Relaxed crystal structures

Ru6Si (R-3m), relaxed in r2SCAN:
{"group": "R-3m", "cell": {"a": 2.717, "c": 43.809}, "sites": [["Ru", "6c", 0, 0, 0.1427], ["Ru", "6c", 0, 0, 0.2393], ["Ru", "6c", 0, 0, 0.3771], ["Si", "3a", 0, 0, 0]]}

Ru6Si (P63/m), relaxed in r2SCAN:
{"group": "P6_3/m", "cell": {"a": 7.092, "c": 4.286}, "sites": [["Si", "2c", "1/3", "2/3", 0.25], ["Ru", "6h", 0.7624, 0.8144, 0.25], ["Ru", "6h", 0.9022, 0.5203, 0.25]]}

Ru6Si (Cmcm), relaxed in r2SCAN:
{"group": "Cmcm", "cell": {"a": 2.763, "b": 31.507, "c": 4.254}, "sites": [["Si", "4c", 0, 0.4709, 0.25], ["Ru", "4c", 0, 0.0338, 0.25], ["Ru", "4c", 0, 0.6145, 0.25], ["Ru", "4c", 0, 0.1877, 0.25], ["Ru", "4c", 0, 0.7626, 0.25], ["Ru", "4c", 0, 0.3355, 0.25], ["Ru", "4c", 0, 0.9079, 0.25]]}

Ru6Si (Cmcm), relaxed in r2SCAN:
{"group": "Cmcm", "cell": {"a": 2.764, "b": 157.836, "c": 4.236}, "sites": [["Si", "4c", 0, 0.4415, 0.25], ["Si", "4c", 0, 0.4674, 0.25], ["Si", "4c", 0, 0.4935, 0.25], ["Si", "4c", 0, 0.5197, 0.25], ["Si", "4c", 0, 0.5461, 0.25], ["Ru", "4c", 0, 0.9545, 0.25], ["Ru", "4c", 0, 0.9805, 0.25], ["Ru", "4c", 0, 0.0065, 0.25], ["Ru", "4c", 0, 0.0326, 0.25], ["Ru", "4c", 0, 0.0586, 0.25], ["Ru", "4c", 0, 0.5754, 0.25], ["Ru", "4c", 0, 0.09, 0.25], ["Ru", "4c", 0, 0.6049, 0.25], ["Ru", "4c", 0, 0.1196, 0.25], ["Ru", "4c", 0, 0.6344, 0.25], ["Ru", "4c", 0, 0.1491, 0.25], ["Ru", "4c", 0, 0.6639, 0.25], ["Ru", "4c", 0, 0.1787, 0.25], ["Ru", "4c", 0, 0.6934, 0.25], ["Ru", "4c", 0, 0.2082, 0.25], ["Ru", "4c", 0, 0.7229, 0.25], ["Ru", "4c", 0, 0.2377, 0.25], ["Ru", "4c", 0, 0.7524, 0.25], ["Ru", "4c", 0, 0.2672, 0.25], ["Ru", "4c", 0, 0.782, 0.25], ["Ru", "4c", 0, 0.2967, 0.25], ["Ru", "4c", 0, 0.8114, 0.25], ["Ru", "4c", 0, 0.3262, 0.25], ["Ru", "4c", 0, 0.841, 0.25], ["Ru", "4c", 0, 0.3557, 0.25], ["Ru", "4c", 0, 0.8705, 0.25], ["Ru", "4c", 0, 0.3852, 0.25], ["Ru", "4c", 0, 0.9001, 0.25], ["Ru", "4c", 0, 0.4146, 0.25], ["Ru", "4c", 0, 0.9291, 0.25]]}

Ru6Si (P21/m), relaxed in r2SCAN:
{"group": "P2_1/m", "cell": {"a": 7.135, "b": 4.254, "c": 30.595, "beta": 93.63}, "sites": [["Si", "2e", 0.2222, 0.25, 0.9114], ["Si", "2e", 0.5737, 0.25, 0.9711], ["Si", "2e", 0.9224, 0.25, 0.0245], ["Si", "2e", 0.278, 0.25, 0.0778], ["Si", "2e", 0.6327, 0.25, 0.1359], ["Ru", "2e", 0.2569, 0.25, -0.002], ["Ru", "2e", 0.5992, 0.25, 0.0549], ["Ru", "2e", 0.9595, 0.25, 0.1019], ["Ru", "2e", 0.2936, 0.25, 0.1559], ["Ru", "2e", 0.9547, 0.25, 0.1878], ["Ru", "2e", 0.5961, 0.25, 0.2155], ["Ru", "2e", 0.2511, 0.25, 0.2434], ["Ru", "2e", 0.9015, 0.25, 0.2724], ["Ru", "2e", 0.555, 0.25, 0.3017], ["Ru", "2e", 0.2058, 0.25, 0.3304], ["Ru", "2e", 0.8556, 0.25, 0.3601], ["Ru", "2e", 0.506, 0.25, 0.3886], ["Ru", "2e", 0.1564, 0.25, 0.4177], ["Ru", "2e", 0.8077, 0.25, 0.4467], ["Ru", "2e", 0.4579, 0.25, 0.476], ["Ru", "2e", 0.1086, 0.25, 0.5048], ["Ru", "2e", 0.7589, 0.25, 0.5338], ["Ru", "2e", 0.4098, 0.25, 0.5628], ["Ru", "2e", 0.0604, 0.25, 0.5917], ["Ru", "2e", 0.7114, 0.25, 0.6213], ["Ru", "2e", 0.3618, 0.25, 0.6502], ["Ru", "2e", 0.0129, 0.25, 0.6789], ["Ru", "2e", 0.6617, 0.25, 0.7082], ["Ru", "2e", 0.3147, 0.25, 0.7375], ["Ru", "2e", 0.9635, 0.25, 0.7654], ["Ru", "2e", 0.6186, 0.25, 0.7972], ["Ru", "2e", 0.2633, 0.25, 0.8239], ["Ru", "2e", 0.9185, 0.25, 0.8521], ["Ru", "2e", 0.5533, 0.25, 0.8906], ["Ru", "2e", 0.8979, 0.25, 0.9478]]}

Ru6Si (Amm2), relaxed in r2SCAN:
{"group": "Amm2", "cell": {"a": 2.738, "b": 29.427, "c": 4.628}, "sites": [["Ru", "2a", 0, 0, 0.8571], ["Ru", "2b", 0.5, 0, 0.36], ["Ru", "4d", 0, 0.072, 0.527], ["Ru", "4e", 0.5, 0.0722, 0.0174], ["Ru", "4d", 0, 0.147, 0.8568], ["Ru", "4e", 0.5, 0.1422, 0.3498], ["Si", "4d", 0, 0.2105, 0.5088], ["Ru", "4e", 0.5, 0.2208, 0.0557]]}

Ru6Si (Cmcm), relaxed in r2SCAN:
{"group": "Cmcm", "cell": {"a": 2.748, "b": 9.955, "c": 13.933}, "sites": [["Ru", "8f", 0, 0.1297, 0.0192], ["Ru", "8f", 0, 0.477, 0.1385], ["Ru", "8f", 0, 0.7526, 0.1508], ["Si", "4c", 0, 0.1042, 0.25]]}

Ru6Si (P21/m), relaxed in r2SCAN:
{"group": "P2_1/m", "cell": {"a": 5.372, "b": 4.246, "c": 32.685, "beta": 92.66}, "sites": [["Si", "2e", 0.823, 0.25, 0.9069], ["Ru", "2e", 0.2885, 0.25, 0.9139], ["Si", "2e", 0.156, 0.25, 0.9824], ["Ru", "2e", 0.6613, 0.25, 0.9806], ["Si", "2e", 0.5456, 0.25, 0.0497], ["Ru", "2e", 0.0155, 0.25, 0.0515], ["Si", "2e", 0.8651, 0.25, 0.1228], ["Ru", "2e", 0.3961, 0.25, 0.1158], ["Ru", "2e", 0.1629, 0.25, 0.1885], ["Ru", "2e", 0.6526, 0.25, 0.1894], ["Ru", "2e", 0.4318, 0.25, 0.26], ["Ru", "2e", 0.9328, 0.25, 0.2597], ["Ru", "2e", 0.7025, 0.25, 0.3321], ["Ru", "2e", 0.202, 0.25, 0.3322], ["Ru", "2e", 0.9725, 0.25, 0.4042], ["Ru", "2e", 0.473, 0.25, 0.4041], ["Ru", "2e", 0.2434, 0.25, 0.4758], ["Ru", "2e", 0.7434, 0.25, 0.4761], ["Ru", "2e", 0.5136, 0.25, 0.5481], ["Ru", "2e", 0.0132, 0.25, 0.548], ["Ru", "2e", 0.784, 0.25, 0.6198], ["Ru", "2e", 0.2843, 0.25, 0.6201], ["Ru", "2e", 0.0547, 0.25, 0.692], ["Ru", "2e", 0.5543, 0.25, 0.6917], ["Ru", "2e", 0.3264, 0.25, 0.7643], ["Ru", "2e", 0.822, 0.25, 0.764], ["Ru", "2e", 0.5949, 0.25, 0.8359], ["Ru", "2e", 0.094, 0.25, 0.8347]]}

Ru6Si (P21/m), relaxed in r2SCAN:
{"group": "P2_1/m", "cell": {"a": 6.995, "b": 4.287, "c": 7.117, "beta": 119.1}, "sites": [["Si", "2e", 0.8907, 0.25, 0.5252], ["Ru", "2e", 0.3157, 0.25, 0.6679], ["Ru", "2e", 0.4753, 0.25, 0.38], ["Ru", "2e", 0.6173, 0.25, 0.0868], ["Ru", "2e", 0.758, 0.25, 0.805], ["Ru", "2e", 0.1924, 0.25, 0.9648], ["Ru", "2e", 0.0429, 0.25, 0.2478]]}

Ru6Si (Cmcm), relaxed in r2SCAN:
{"group": "Cmcm", "cell": {"a": 2.763, "b": 94.714, "c": 4.239}, "sites": [["Ru", "4c", 0, 0.0109, 0.25], ["Ru", "4c", 0, 0.0541, 0.25], ["Ru", "4c", 0, 0.1063, 0.25], ["Ru", "4c", 0, 0.1557, 0.25], ["Ru", "4c", 0, 0.2049, 0.25], ["Ru", "4c", 0, 0.2541, 0.25], ["Ru", "4c", 0, 0.3032, 0.25], ["Ru", "4c", 0, 0.3523, 0.25], ["Ru", "4c", 0, 0.4014, 0.25], ["Ru", "4c", 0, 0.582, 0.25], ["Ru", "4c", 0, 0.6312, 0.25], ["Ru", "4c", 0, 0.6803, 0.25], ["Ru", "4c", 0, 0.7294, 0.25], ["Ru", "4c", 0, 0.7786, 0.25], ["Ru", "4c", 0, 0.8278, 0.25], ["Ru", "4c", 0, 0.8771, 0.25], ["Ru", "4c", 0, 0.9255, 0.25], ["Ru", "4c", 0, 0.9678, 0.25], ["Si", "4c", 0, 0.4462, 0.25], ["Si", "4c", 0, 0.4893, 0.25], ["Si", "4c", 0, 0.5332, 0.25]]}
